Relaxed structures from a DFT study of the C40 VSi2(0001) / 2.8 O atoms per nm² / C40 VSi2(0001) junction

They can include metastable forms and reference structures, such as a clean host or a free molecule. Learned potentials proposed many of the starting structures, and made any amorphous part.

The stack (O2Si80V40), relaxed in r2SCAN under constraints:
122
Lattice="9.0595 0 0 -4.5298 7.8458 0 0 0 33" pbc="T T F"
Si 3.397 0.685 6.5
Si 7.927 0.685 6.5
V 1.132 1.961 6.5
V 5.662 1.961 6.5
Si -1.132 3.238 6.5
Si 3.397 3.238 6.5
Si 1.132 4.608 6.5
Si 5.662 4.608 6.5
V -1.132 5.884 6.5
V 3.397 5.884 6.5
Si -3.397 7.161 6.5
Si 1.132 7.161 6.5
V 2.265 0 8.609
V 6.795 0 8.609
Si -0.027 1.323 8.609
Si 4.503 1.323 8.609
Si 2.292 2.6 8.609
Si 6.822 2.6 8.609
V 0 3.923 8.609
V 4.53 3.923 8.609
Si -2.292 5.246 8.609
Si 2.238 5.246 8.609
Si 0.027 6.523 8.609
Si 4.557 6.523 8.609
V 0.003 0.001 10.718
Si 2.29 1.322 10.709
Si 6.818 1.325 10.714
Si -0.028 2.602 10.716
Si 4.513 2.596 10.709
V 2.262 3.925 10.713
V 6.792 3.921 10.718
Si 0.016 5.247 10.718
Si 4.553 5.251 10.711
Si -2.29 6.523 10.725
Si 2.232 6.522 10.714
V 0.002 7.844 10.716
Si 3.418 0.696 12.809
Si 7.914 0.659 12.809
V 1.135 1.973 12.803
V 5.664 1.966 12.832
Si -1.139 3.232 12.834
Si 3.416 3.255 12.799
Si 1.127 4.606 12.834
Si 5.651 4.605 12.82
V -1.14 5.892 12.847
V 3.381 5.879 12.813
Si -3.409 7.177 12.838
Si 1.138 7.171 12.836
Si -0.124 1.462 14.867
Si 2.344 2.683 14.873
V 4.526 3.915 14.946
Si -2.303 5.199 14.931
Si 4.512 6.429 14.919
V -2.148 7.767 14.857
V 6.832 0.001 14.991
Si 4.488 1.331 14.966
Si 6.758 2.616 14.974
V -0.008 3.914 14.959
Si 2.236 5.224 14.954
Si 0.049 6.505 14.963
O 1.016 0.793 15.981
Si -2.249 6.366 17.034
V 4.42 0.016 17.095
Si 2.33 1.383 17.096
Si 6.763 1.363 17.107
Si 4.497 2.632 17.099
V 2.192 3.875 17.102
V 6.722 3.918 17.099
Si -0.037 5.247 17.1
Si 4.528 5.228 17.093
Si 2.094 6.477 17.1
V 4.232 7.706 17.1
Si -0.172 2.775 17.165
O 1.165 0.547 18.214
Si 3.363 3.276 19.231
Si 5.615 4.602 19.226
Si 1.099 4.692 19.236
V -1.177 5.939 19.241
V 3.385 5.972 19.21
Si 1.079 7.227 19.243
Si 3.464 0.744 19.323
Si 7.797 0.751 19.281
V 5.623 2.019 19.254
V 1.089 2.159 19.346
Si -1.212 3.31 19.268
Si -3.36 7.066 19.328
V 2.244 0.05 21.393
V 6.75 0.043 21.382
Si -0.049 1.361 21.365
Si 4.497 1.384 21.395
Si 6.781 2.648 21.378
Si 2.279 2.666 21.39
V -0.026 3.967 21.354
V 4.504 3.975 21.366
Si -2.33 5.3 21.366
Si 2.22 5.302 21.365
Si -0.01 6.573 21.364
Si 4.496 6.579 21.389
V 4.497 0.054 23.48
V 9.027 0.054 23.48
Si 2.259 1.377 23.48
Si 6.789 1.377 23.48
Si -0.06 2.653 23.48
Si 4.47 2.653 23.48
V 2.232 3.977 23.48
V 6.762 3.977 23.48
Si -0.006 5.3 23.48
Si 4.524 5.3 23.48
Si -2.325 6.576 23.48
Si 2.205 6.576 23.48
Si 3.365 0.739 25.589
Si 7.894 0.739 25.589
V 1.1 2.015 25.589
V 5.629 2.015 25.589
Si -1.165 3.292 25.589
Si 3.365 3.292 25.589
Si 1.1 4.662 25.589
Si 5.629 4.662 25.589
V -1.165 5.938 25.589
V 3.365 5.938 25.589
Si -3.43 7.214 25.589
Si 1.1 7.214 25.589

The stack (O2Si80V40), relaxed in r2SCAN under constraints:
122
Lattice="9.0595 0 0 -4.5298 7.8458 0 0 0 33" pbc="T T F"
Si 3.397 0.685 6.5
Si 7.927 0.685 6.5
V 1.132 1.961 6.5
V 5.662 1.961 6.5
Si -1.132 3.238 6.5
Si 3.397 3.238 6.5
Si 1.132 4.608 6.5
Si 5.662 4.608 6.5
V -1.132 5.884 6.5
V 3.397 5.884 6.5
Si -3.397 7.161 6.5
Si 1.132 7.161 6.5
V 2.265 0 8.609
V 6.795 0 8.609
Si -0.027 1.323 8.609
Si 4.503 1.323 8.609
Si 2.292 2.6 8.609
Si 6.822 2.6 8.609
V 0 3.923 8.609
V 4.53 3.923 8.609
Si -2.292 5.246 8.609
Si 2.238 5.246 8.609
Si 0.027 6.523 8.609
Si 4.557 6.523 8.609
V 0.001 0.002 10.719
V 4.528 0.001 10.713
Si 2.285 1.328 10.716
Si 6.815 1.323 10.718
Si -0.026 2.604 10.724
Si 4.505 2.599 10.722
V -2.257 3.915 10.721
V 2.261 3.923 10.717
Si 0.027 5.241 10.727
Si 4.555 5.245 10.707
Si -2.276 6.517 10.703
Si 2.235 6.52 10.706
Si 3.428 0.718 12.808
Si 7.926 0.709 12.829
Si 3.377 3.233 12.83
Si 5.653 4.565 12.788
V -1.14 5.891 12.847
V 3.37 5.888 12.781
Si -3.357 7.157 12.785
Si 1.159 7.167 12.807
V 1.126 1.951 12.853
V 5.666 1.97 12.864
Si -1.128 3.23 12.857
Si 1.124 4.625 12.854
V 2.275 0.147 14.838
Si 4.452 6.858 14.755
V 4.463 3.798 14.947
Si 0.14 6.59 14.918
V 2.291 7.844 14.942
Si 4.537 1.212 15.013
Si -0.008 1.362 15.042
Si 2.236 2.69 14.986
Si 6.785 2.689 15.025
V -0.026 3.959 14.977
Si 2.281 5.196 14.997
Si -2.116 5.252 14.958
O 5.261 5.514 15.404
O -2.087 6.546 16.26
V 3.365 1.926 17.139
Si 5.741 0.626 17.156
Si 1.071 0.686 17.212
V 7.906 1.893 17.192
Si 1.084 3.248 17.189
Si 5.62 3.185 17.197
Si 3.314 4.487 17.226
V 1.079 5.853 17.162
Si 3.359 7.131 17.186
Si -1.13 4.355 17.264
Si -0.956 7.312 17.276
V 5.511 5.735 17.398
Si 4.498 1.23 19.332
Si 2.245 2.598 19.33
Si 6.782 2.594 19.348
Si 2.211 5.15 19.344
Si -0.043 1.232 19.357
V -0.01 3.853 19.416
V 4.514 3.897 19.377
Si -2.275 5.154 19.368
Si -0.013 6.486 19.364
Si 4.481 6.547 19.395
V -2.3 7.795 19.367
V 2.224 7.801 19.38
Si 3.399 0.59 21.458
Si 7.925 0.585 21.472
V 1.107 1.914 21.477
V 5.636 1.903 21.475
Si -1.19 3.228 21.479
Si 3.346 3.227 21.468
Si 1.141 4.507 21.481
Si 5.662 4.509 21.474
V -1.155 5.83 21.474
V 3.367 5.83 21.477
Si -3.441 7.156 21.476
Si 1.077 7.159 21.473
Si 1.079 0.585 23.579
Si 5.608 0.585 23.579
V 3.37 1.908 23.579
V 7.9 1.908 23.579
Si 1.132 3.231 23.579
Si 5.662 3.231 23.579
Si -1.186 4.507 23.579
Si 3.343 4.507 23.579
V 1.106 5.831 23.579
V 5.635 5.831 23.579
Si -1.132 7.154 23.579
Si 3.397 7.154 23.579
Si -0.027 1.223 25.688
Si 4.503 1.223 25.688
Si 2.238 2.593 25.688
Si 6.768 2.593 25.688
V -0.027 3.869 25.688
V 4.503 3.869 25.688
Si -2.292 5.146 25.688
Si 2.238 5.146 25.688
Si -0.027 6.516 25.688
Si 4.503 6.516 25.688
V -2.292 7.792 25.688
V 2.238 7.792 25.688

The stack (O2Si78V39), relaxed in r2SCAN under constraints:
119
Lattice="9.0595 0 0 -4.5298 7.8458 0 0 0 33" pbc="T T F"
Si 3.397 0.685 6.5
Si 7.927 0.685 6.5
V 1.132 1.961 6.5
V 5.662 1.961 6.5
Si -1.132 3.238 6.5
Si 3.397 3.238 6.5
Si 1.132 4.608 6.5
Si 5.662 4.608 6.5
V -1.132 5.884 6.5
V 3.397 5.884 6.5
Si -3.397 7.161 6.5
Si 1.132 7.161 6.5
V 2.265 0 8.609
V 6.795 0 8.609
Si -0.027 1.323 8.609
Si 4.503 1.323 8.609
Si 2.292 2.6 8.609
Si 6.822 2.6 8.609
V 0 3.923 8.609
V 4.53 3.923 8.609
Si -2.292 5.246 8.609
Si 2.238 5.246 8.609
Si 0.027 6.523 8.609
Si 4.557 6.523 8.609
V 9.042 0.01 10.732
Si 2.32 1.313 10.738
Si 6.796 1.336 10.739
Si -0.02 2.606 10.698
Si 4.527 2.595 10.744
V -2.263 3.93 10.669
V 2.28 3.926 10.731
Si 0.049 5.228 10.718
Si 4.558 5.242 10.703
Si -2.283 6.527 10.695
Si 2.235 6.528 10.71
V -0.002 7.839 10.732
V -1.144 5.901 12.742
V 1.146 1.957 12.773
Si -1.083 3.332 12.772
Si 5.692 4.574 12.802
V 3.4 5.872 12.772
Si -3.383 7.134 12.805
Si 1.157 7.131 12.827
Si 3.438 0.696 12.945
Si 7.939 0.751 12.857
Si 3.379 3.226 12.855
V 5.701 1.999 13.006
Si 1.055 4.534 12.966
V 6.798 0.047 14.928
Si 0.133 1.193 14.922
O 5.77 2.012 14.936
Si 2.31 2.46 14.923
V 4.591 3.805 14.948
Si -2.286 5.163 14.878
Si 2.285 5.298 14.933
Si 4.512 6.474 14.925
Si -0.051 6.835 14.9
V -2.311 7.72 14.938
O -1.104 4.149 15.589
Si 3.487 0.634 16.905
V 5.71 1.93 16.899
Si 7.965 0.705 16.995
Si -1.026 3.189 17.003
Si 3.397 3.154 17.016
Si -3.372 7.085 17.042
Si 1.155 7.056 16.993
V 1.171 1.91 17.091
Si 1.186 4.491 17.051
Si 5.651 4.58 17.071
V -1.1 5.817 17.079
V 3.425 5.813 17.084
Si 2.326 1.205 19.11
Si 6.81 1.241 19.113
Si 4.598 2.584 19.106
V -2.216 3.868 19.125
Si 0.048 5.136 19.144
Si -2.22 6.513 19.145
Si 2.296 6.534 19.142
V -4.507 7.814 19.116
V 0.039 7.785 19.107
Si 0.048 2.605 19.178
V 2.325 3.871 19.159
Si 4.555 5.138 19.162
Si 1.205 0.585 21.234
Si 5.731 0.582 21.237
V -1.093 1.899 21.247
V 3.441 1.906 21.237
Si 5.677 3.226 21.238
Si -1.065 4.505 21.245
V -3.351 5.827 21.244
V 1.179 5.831 21.246
Si -1.108 7.155 21.243
Si 3.416 7.155 21.243
Si 1.158 3.226 21.256
Si 3.469 4.503 21.258
Si 3.414 0.582 23.353
Si 7.944 0.582 23.353
V 1.176 1.905 23.353
V 5.706 1.905 23.353
Si -1.062 3.228 23.353
Si 3.468 3.228 23.353
Si 1.149 4.504 23.353
Si 5.679 4.504 23.353
V -1.089 5.828 23.353
V 3.441 5.828 23.353
Si -3.327 7.151 23.353
Si 1.203 7.151 23.353
Si 2.308 1.22 25.462
Si 6.838 1.22 25.462
Si 0.044 2.59 25.462
Si 4.573 2.59 25.462
V -2.221 3.866 25.462
V 2.308 3.866 25.462
Si 0.044 5.143 25.462
Si 4.573 5.143 25.462
Si -2.221 6.513 25.462
Si 2.308 6.513 25.462
V -4.486 7.789 25.462
V 0.044 7.789 25.462

The stack (O2Si80V40), relaxed in r2SCAN under constraints:
122
Lattice="9.0595 0 0 -4.5298 7.8458 0 0 0 33" pbc="T T F"
Si 3.397 0.685 6.5
Si 7.927 0.685 6.5
V 1.132 1.961 6.5
V 5.662 1.961 6.5
Si -1.132 3.238 6.5
Si 3.397 3.238 6.5
Si 1.132 4.608 6.5
Si 5.662 4.608 6.5
V -1.132 5.884 6.5
V 3.397 5.884 6.5
Si -3.397 7.161 6.5
Si 1.132 7.161 6.5
V 2.265 0 8.609
V 6.795 0 8.609
Si -0.027 1.323 8.609
Si 4.503 1.323 8.609
Si 2.292 2.6 8.609
Si 6.822 2.6 8.609
V 0 3.923 8.609
V 4.53 3.923 8.609
Si -2.292 5.246 8.609
Si 2.238 5.246 8.609
Si 0.027 6.523 8.609
Si 4.557 6.523 8.609
V 4.525 0 10.719
V 9.054 0 10.719
Si 2.283 1.324 10.714
Si 6.813 1.324 10.714
Si -0.032 2.6 10.722
Si 4.498 2.6 10.722
V -2.26 3.921 10.715
V 2.269 3.921 10.715
Si 0.023 5.246 10.71
Si 4.552 5.246 10.71
Si -2.287 6.523 10.711
Si 2.243 6.523 10.711
Si 3.384 0.679 12.839
Si 7.913 0.679 12.839
V 1.107 1.959 12.831
V 5.637 1.959 12.831
Si -1.133 3.258 12.842
Si 3.396 3.258 12.842
Si 1.145 4.599 12.788
Si 5.675 4.599 12.788
V -1.128 5.896 12.818
V 3.402 5.896 12.818
Si -3.388 7.17 12.812
Si 1.142 7.17 12.812
Si 2.264 2.493 14.939
Si 6.794 2.494 14.939
V 0.154 3.854 14.876
V 4.684 3.855 14.877
Si -2.396 5.361 14.926
Si 2.133 5.361 14.926
Si 0.012 6.642 14.899
Si 4.542 6.641 14.9
Si -0.058 1.308 14.972
Si 4.472 1.308 14.972
V -2.289 7.826 14.977
V 2.241 7.826 14.977
O -1.22 4.66 16.045
O 3.309 4.66 16.045
Si 2.148 1.308 17.118
Si 6.677 1.308 17.118
V -0.15 7.826 17.113
V 4.379 7.826 17.113
Si -0.174 2.493 17.151
Si 4.355 2.494 17.151
V 1.936 3.854 17.213
V 6.465 3.854 17.213
Si -0.043 5.361 17.163
Si 4.486 5.361 17.163
Si -2.452 6.642 17.19
Si 2.078 6.642 17.19
Si -1.306 3.258 19.248
Si 3.224 3.258 19.248
Si 3.236 0.679 19.251
Si 7.766 0.679 19.251
V 0.983 1.959 19.259
V 5.513 1.959 19.259
Si 0.945 4.599 19.301
Si 5.475 4.599 19.301
V -1.311 5.896 19.271
V 3.218 5.896 19.271
Si -3.582 7.17 19.278
Si 0.948 7.17 19.278
V 2.095 0 21.37
V 6.625 0 21.37
Si -0.193 1.324 21.376
Si 4.337 1.324 21.376
Si 2.122 2.6 21.368
Si 6.652 2.6 21.368
V -0.179 3.921 21.375
V 4.35 3.921 21.375
Si -2.462 5.246 21.38
Si 2.067 5.246 21.38
Si -0.153 6.523 21.379
Si 4.377 6.523 21.379
V 4.355 0 23.481
V 8.885 0 23.481
Si 2.117 1.323 23.481
Si 6.647 1.323 23.481
Si -0.202 2.599 23.481
Si 4.328 2.599 23.481
V 2.09 3.922 23.481
V 6.62 3.922 23.481
Si -0.148 5.246 23.481
Si 4.382 5.246 23.481
Si -2.467 6.522 23.481
Si 2.063 6.522 23.481
Si 3.222 0.685 25.59
Si 7.752 0.685 25.59
V 0.958 1.961 25.59
V 5.487 1.961 25.59
Si -1.307 3.237 25.59
Si 3.222 3.237 25.59
Si 0.958 4.607 25.59
Si 5.487 4.607 25.59
V -1.307 5.884 25.59
V 3.222 5.884 25.59
Si -3.572 7.16 25.59
Si 0.958 7.16 25.59

The stack (O2Si76V38), relaxed in r2SCAN under constraints:
116
Lattice="9.0595 0 0 -4.5298 7.8458 0 0 0 33" pbc="T T F"
Si 3.397 0.685 6.5
Si 7.927 0.685 6.5
V 1.132 1.961 6.5
V 5.662 1.961 6.5
Si -1.132 3.238 6.5
Si 3.397 3.238 6.5
Si 1.132 4.608 6.5
Si 5.662 4.608 6.5
V -1.132 5.884 6.5
V 3.397 5.884 6.5
Si -3.397 7.161 6.5
Si 1.132 7.161 6.5
V 2.265 0 8.609
V 6.795 0 8.609
Si -0.027 1.323 8.609
Si 4.503 1.323 8.609
Si 2.292 2.6 8.609
Si 6.822 2.6 8.609
V 0 3.923 8.609
V 4.53 3.923 8.609
Si -2.292 5.246 8.609
Si 2.238 5.246 8.609
Si 0.027 6.523 8.609
Si 4.557 6.523 8.609
V 4.531 0.003 10.713
Si 2.288 1.325 10.718
Si 6.815 1.323 10.719
Si -0.015 2.596 10.714
Si 4.503 2.595 10.721
V 2.271 3.921 10.713
V 6.788 3.925 10.713
Si 0.015 5.25 10.714
Si 4.556 5.251 10.721
Si -2.288 6.521 10.718
Si 2.245 6.523 10.719
V 4.529 7.843 10.713
Si 3.389 0.683 12.822
Si 7.925 0.673 12.83
V 5.65 1.949 12.841
V 1.126 1.96 12.842
Si -1.144 3.221 12.786
Si 3.414 3.244 12.838
Si 1.144 4.624 12.786
Si 5.645 4.602 12.838
V -1.126 5.886 12.842
V 3.41 5.897 12.841
Si -3.389 7.162 12.822
Si 1.135 7.173 12.83
V 0 3.923 14.793
V 2.265 0 14.918
Si 4.579 1.188 14.929
Si 6.84 2.584 14.947
Si 2.23 2.747 14.938
Si -2.23 5.099 14.938
Si 2.219 5.262 14.947
Si 4.48 6.658 14.929
Si -0.03 1.354 15.016
V 4.53 3.923 14.992
Si 0.03 6.492 15.016
V 6.795 0 15.093
O 2.265 0 16.883
O 6.795 0 16.897
V 3.182 1.677 16.87
Si 5.495 2.466 16.872
Si 0.79 2.723 16.885
Si -0.79 5.123 16.885
Si 3.565 5.38 16.872
V -3.182 6.169 16.87
V 6.795 0 18.703
V 4.53 3.923 18.747
V 2.265 0 18.828
Si 4.568 1.215 18.833
Si -0.039 1.361 18.76
Si 6.835 2.589 18.814
Si 2.247 2.738 18.821
Si -2.247 5.108 18.821
Si 2.224 5.256 18.814
Si 0.039 6.485 18.76
Si 4.492 6.631 18.833
V 0 3.923 18.978
Si 3.41 0.642 20.94
Si 7.936 0.644 20.936
V 1.127 1.968 20.922
V 5.649 1.955 20.927
Si 3.396 3.284 20.923
Si 5.663 4.562 20.923
V -1.127 5.877 20.922
V 3.41 5.891 20.927
Si -3.41 7.204 20.94
Si 1.124 7.202 20.936
Si -1.184 3.278 20.975
Si 1.184 4.568 20.975
Si 1.105 0.638 23.045
Si 5.635 0.638 23.045
V -1.132 1.961 23.045
V 3.397 1.961 23.045
Si 1.159 3.285 23.045
Si 5.689 3.285 23.045
Si -1.159 4.561 23.045
Si 3.37 4.561 23.045
V -3.397 5.884 23.045
V 1.132 5.884 23.045
Si -1.106 7.208 23.045
Si 3.424 7.208 23.045
V 2.265 0 25.154
V 6.795 0 25.154
Si 0 1.276 25.154
Si 4.53 1.276 25.154
Si 2.265 2.646 25.154
Si 6.795 2.646 25.154
V 0 3.923 25.154
V 4.53 3.923 25.154
Si -2.265 5.199 25.154
Si 2.265 5.199 25.154
Si 0 6.569 25.154
Si 4.53 6.569 25.154

The stack (O2Si80V40, net moment 19.2 μB), relaxed in r2SCAN under constraints:
122
Lattice="9.0595 0 0 -4.5298 7.8458 0 0 0 33" pbc="T T F"
Si 3.397 0.685 6.5
Si 7.927 0.685 6.5
V 1.132 1.961 6.5
V 5.662 1.961 6.5
Si -1.132 3.238 6.5
Si 3.397 3.238 6.5
Si 1.132 4.608 6.5
Si 5.662 4.608 6.5
V -1.132 5.884 6.5
V 3.397 5.884 6.5
Si -3.397 7.161 6.5
Si 1.132 7.161 6.5
V 2.265 0 8.609
V 6.795 0 8.609
Si -0.027 1.323 8.609
Si 4.503 1.323 8.609
Si 2.292 2.6 8.609
Si 6.822 2.6 8.609
V 0 3.923 8.609
V 4.53 3.923 8.609
Si -2.292 5.246 8.609
Si 2.238 5.246 8.609
Si 0.027 6.523 8.609
Si 4.557 6.523 8.609
V 9.045 0.005 10.708
Si 2.278 1.331 10.713
Si 6.818 1.33 10.73
Si -0.028 2.601 10.732
Si 4.505 2.6 10.732
V -2.26 3.924 10.722
V 2.271 3.924 10.726
Si 0.036 5.241 10.726
Si 4.555 5.241 10.726
Si -2.279 6.522 10.697
Si 2.242 6.517 10.719
V 0.004 7.843 10.704
Si 3.412 0.695 12.77
Si 5.658 4.583 12.849
V -1.147 5.886 12.805
V 3.386 5.866 12.837
Si -3.439 7.123 12.755
Si 1.16 7.208 12.819
Si 7.929 0.682 12.852
V 1.139 1.947 12.852
V 5.668 1.961 12.865
Si -1.127 3.245 12.863
Si 3.399 3.247 12.864
Si 1.134 4.599 12.858
V 2.155 0.042 14.727
Si 0.214 6.338 14.803
Si 4.538 6.525 14.94
Si -0.062 1.359 14.97
Si 4.568 1.376 14.975
Si 2.319 2.592 15.008
Si 6.843 2.624 14.995
V 4.55 3.925 14.999
V 0 3.951 15.025
Si 2.33 5.211 15.019
Si -2.314 5.258 14.965
V 2.328 7.841 15.01
O -0.588 7.632 15.551
O 1.94 0.06 16.694
Si 4.608 2.628 17.139
V -2.223 3.94 17.135
Si 4.539 5.25 17.128
Si 6.882 1.346 17.151
Si 0.039 2.593 17.16
V 2.295 3.92 17.152
Si 0.074 5.237 17.199
Si 2.253 6.51 17.155
V 4.515 7.833 17.171
V 4.701 0.081 17.375
Si 2.498 1.518 17.417
Si -2.384 6.347 17.399
Si 7.955 0.702 19.309
V 5.705 1.963 19.312
Si -1.099 3.245 19.296
Si 3.437 3.26 19.317
Si 1.174 4.595 19.313
Si 5.687 4.594 19.303
V -1.091 5.895 19.341
V 3.432 5.869 19.311
Si 3.455 0.641 19.4
V 1.152 1.985 19.361
Si 1.221 7.138 19.379
Si -3.42 7.203 19.399
Si 2.335 2.604 21.446
Si 6.86 2.61 21.434
V 0.035 3.925 21.441
V 4.567 3.927 21.445
Si -2.265 5.247 21.437
Si 2.275 5.245 21.438
V 2.299 0.003 21.468
V 6.836 0.006 21.455
Si 0.003 1.327 21.45
Si 4.562 1.338 21.455
Si 0.06 6.523 21.457
Si 4.571 6.51 21.455
V 0.037 0.003 23.559
V 4.566 0.003 23.559
Si 2.328 1.326 23.559
Si 6.858 1.326 23.559
Si 0.01 2.603 23.559
Si 4.539 2.603 23.559
V -2.228 3.926 23.559
V 2.301 3.926 23.559
Si 0.063 5.249 23.559
Si 4.593 5.249 23.559
Si -2.255 6.526 23.559
Si 2.274 6.526 23.559
Si 3.434 0.688 25.668
Si 7.964 0.688 25.668
V 1.169 1.965 25.668
V 5.699 1.965 25.668
Si -1.096 3.241 25.668
Si 3.434 3.241 25.668
Si 1.169 4.611 25.668
Si 5.699 4.611 25.668
V -1.096 5.887 25.668
V 3.434 5.887 25.668
Si -3.361 7.164 25.668
Si 1.169 7.164 25.668

The stack (O2Si80V40, net moment 19.1 μB), relaxed in r2SCAN under constraints:
122
Lattice="9.0595 0 0 -4.5298 7.8458 0 0 0 33" pbc="T T F"
Si 3.397 0.685 6.5
Si 7.927 0.685 6.5
V 1.132 1.961 6.5
V 5.662 1.961 6.5
Si -1.132 3.238 6.5
Si 3.397 3.238 6.5
Si 1.132 4.608 6.5
Si 5.662 4.608 6.5
V -1.132 5.884 6.5
V 3.397 5.884 6.5
Si -3.397 7.161 6.5
Si 1.132 7.161 6.5
V 2.265 0 8.609
V 6.795 0 8.609
Si -0.027 1.323 8.609
Si 4.503 1.323 8.609
Si 2.292 2.6 8.609
Si 6.822 2.6 8.609
V 0 3.923 8.609
V 4.53 3.923 8.609
Si -2.292 5.246 8.609
Si 2.238 5.246 8.609
Si 0.027 6.523 8.609
Si 4.557 6.523 8.609
V 0.001 0.005 10.72
Si 2.299 1.323 10.717
Si 6.822 1.317 10.728
Si -0.033 2.603 10.714
Si 4.519 2.592 10.715
V 2.259 3.922 10.705
V 6.792 3.923 10.714
Si 0.014 5.254 10.725
Si 4.553 5.252 10.718
Si -2.282 6.521 10.719
Si 2.23 6.523 10.732
V 0.005 7.845 10.724
Si 3.408 0.672 12.84
V 1.118 1.951 12.793
V 5.662 1.956 12.845
Si -1.144 3.228 12.836
Si 3.418 3.3 12.781
Si 1.098 4.606 12.81
Si 5.698 4.625 12.805
V 3.399 5.88 12.844
Si -3.374 7.189 12.816
Si 7.922 0.675 12.861
V -1.137 5.901 12.86
Si 1.13 7.166 12.869
Si 2.499 2.395 14.75
V 4.689 3.82 14.843
Si 2.322 5.352 14.941
Si 4.613 6.667 14.905
V 2.271 0.024 14.994
Si 4.586 1.249 15.018
Si -0.011 1.358 14.992
Si 6.843 2.555 14.983
V -0.136 3.936 14.982
Si -2.332 5.296 15.005
Si 0.035 6.489 15.021
V 2.279 7.81 15.026
O 1.756 3.771 15.427
O 3.56 4.703 16.203
V 9.011 0.002 17.137
Si 2.258 1.327 17.147
V 6.711 3.931 17.125
Si -2.279 6.574 17.132
V 4.482 0.001 17.165
Si 6.764 1.314 17.159
Si 4.496 2.514 17.167
Si -0.145 2.572 17.188
Si -0.058 5.264 17.19
Si 2.108 6.586 17.234
Si 4.641 5.422 17.29
V 2.118 3.9 17.373
Si 3.339 0.694 19.284
Si 7.872 0.689 19.283
V 1.083 1.991 19.281
V 5.616 1.958 19.313
Si -1.205 3.257 19.289
Si 3.37 3.251 19.321
Si 5.618 4.584 19.324
V -1.207 5.906 19.3
V 3.324 5.9 19.326
Si -3.457 7.176 19.282
Si 1.051 7.2 19.32
Si 1.036 4.648 19.365
V 2.206 0.012 21.409
V 6.737 0.016 21.417
Si -0.082 1.337 21.408
Si 4.441 1.336 21.414
Si 2.226 2.613 21.412
Si 6.764 2.609 21.416
V -0.07 3.932 21.426
V 4.47 3.937 21.425
Si -2.352 5.261 21.419
Si 2.185 5.26 21.434
Si -0.043 6.534 21.419
Si 4.5 6.542 21.412
V 4.468 0.014 23.529
V 8.998 0.014 23.529
Si 2.23 1.337 23.529
Si 6.76 1.337 23.529
Si -0.089 2.613 23.529
Si 4.441 2.613 23.529
V 2.203 3.937 23.529
V 6.733 3.937 23.529
Si -0.035 5.26 23.529
Si 4.495 5.26 23.529
Si -2.354 6.536 23.529
Si 2.176 6.536 23.529
Si 3.335 0.699 25.637
Si 7.865 0.699 25.637
V 1.071 1.975 25.637
V 5.6 1.975 25.637
Si -1.194 3.252 25.637
Si 3.335 3.252 25.637
Si 1.071 4.622 25.637
Si 5.6 4.622 25.637
V -1.194 5.898 25.637
V 3.335 5.898 25.637
Si -3.459 7.175 25.637
Si 1.071 7.175 25.637

The stack (O2Si80V40, net moment 16.7 μB), relaxed in r2SCAN under constraints:
122
Lattice="9.0595 0 0 -4.5298 7.8458 0 0 0 33" pbc="T T F"
Si 3.397 0.685 6.5
Si 7.927 0.685 6.5
V 1.132 1.961 6.5
V 5.662 1.961 6.5
Si -1.132 3.238 6.5
Si 3.397 3.238 6.5
Si 1.132 4.608 6.5
Si 5.662 4.608 6.5
V -1.132 5.884 6.5
V 3.397 5.884 6.5
Si -3.397 7.161 6.5
Si 1.132 7.161 6.5
V 2.265 0 8.609
V 6.795 0 8.609
Si -0.027 1.323 8.609
Si 4.503 1.323 8.609
Si 2.292 2.6 8.609
Si 6.822 2.6 8.609
V 0 3.923 8.609
V 4.53 3.923 8.609
Si -2.292 5.246 8.609
Si 2.238 5.246 8.609
Si 0.027 6.523 8.609
Si 4.557 6.523 8.609
V 4.534 0.005 10.703
Si 2.277 1.334 10.717
Si 6.827 1.325 10.706
Si -0.02 2.602 10.731
Si 4.472 2.613 10.709
V 2.262 3.924 10.725
V 6.786 3.914 10.736
Si 0.033 5.243 10.725
Si 4.56 5.241 10.742
Si -2.295 6.518 10.721
Si 2.275 6.506 10.71
V -4.519 7.844 10.72
Si 3.364 0.657 12.794
Si 7.984 0.68 12.818
V 5.657 1.968 12.752
V -1.139 5.867 12.818
Si 1.171 7.153 12.755
V 1.138 1.981 12.856
Si -1.135 3.215 12.857
Si 3.387 3.262 12.871
Si 1.131 4.584 12.859
Si 5.677 4.618 12.883
V 3.411 5.885 12.879
Si -3.387 7.167 12.857
O 5.963 1.414 14.689
Si 0.242 6.343 14.775
Si 4.264 1.565 14.866
V 2.208 0.042 15.016
Si -0.043 1.349 14.997
Si 2.168 2.645 15.045
Si 6.779 2.886 15.027
V -0.033 3.935 15.023
V 4.503 3.991 15.023
Si -2.25 5.345 15.032
Si 4.626 6.494 15.015
V 2.46 7.672 14.984
Si 2.322 5.191 15.054
O -0.328 7.795 15.442
V 9.029 0.007 17.136
Si 2.255 1.358 17.208
Si -0.057 2.609 17.164
Si 4.486 2.602 17.163
V 2.232 3.925 17.188
V 6.762 3.917 17.181
Si 4.53 5.238 17.186
Si 0.002 5.253 17.171
Si -2.349 6.512 17.21
Si 2.206 6.508 17.177
Si 6.794 1.306 17.267
V 4.5 0.007 17.384
Si 7.916 0.681 19.311
V 1.096 1.982 19.308
V 5.624 1.954 19.342
Si -1.164 3.238 19.297
Si 3.374 3.256 19.298
Si 1.101 4.606 19.298
Si 5.643 4.616 19.3
V -1.148 5.916 19.312
V 3.379 5.881 19.302
Si -3.434 7.182 19.302
Si 3.352 0.714 19.362
Si 1.135 7.151 19.359
V 2.232 0.005 21.434
V 6.775 0.01 21.435
Si -0.05 1.333 21.427
Si 4.481 1.335 21.443
Si 2.264 2.612 21.42
Si 6.799 2.612 21.424
V -0.026 3.93 21.424
V 4.504 3.935 21.425
Si -2.316 5.253 21.42
Si 2.214 5.252 21.419
Si -0.005 6.527 21.435
Si 4.53 6.529 21.422
V 4.504 0.009 23.539
V 9.034 0.009 23.539
Si 2.266 1.332 23.539
Si 6.796 1.332 23.539
Si -0.052 2.609 23.539
Si 4.477 2.609 23.539
V 2.239 3.932 23.539
V 6.769 3.932 23.539
Si 0.002 5.255 23.539
Si 4.531 5.255 23.539
Si -2.317 6.531 23.539
Si 2.213 6.531 23.539
Si 3.372 0.694 25.647
Si 7.902 0.694 25.647
V 1.107 1.97 25.647
V 5.637 1.97 25.647
Si -1.158 3.247 25.647
Si 3.372 3.247 25.647
Si 1.107 4.617 25.647
Si 5.637 4.617 25.647
V -1.158 5.893 25.647
V 3.372 5.893 25.647
Si -3.423 7.17 25.647
Si 1.107 7.17 25.647
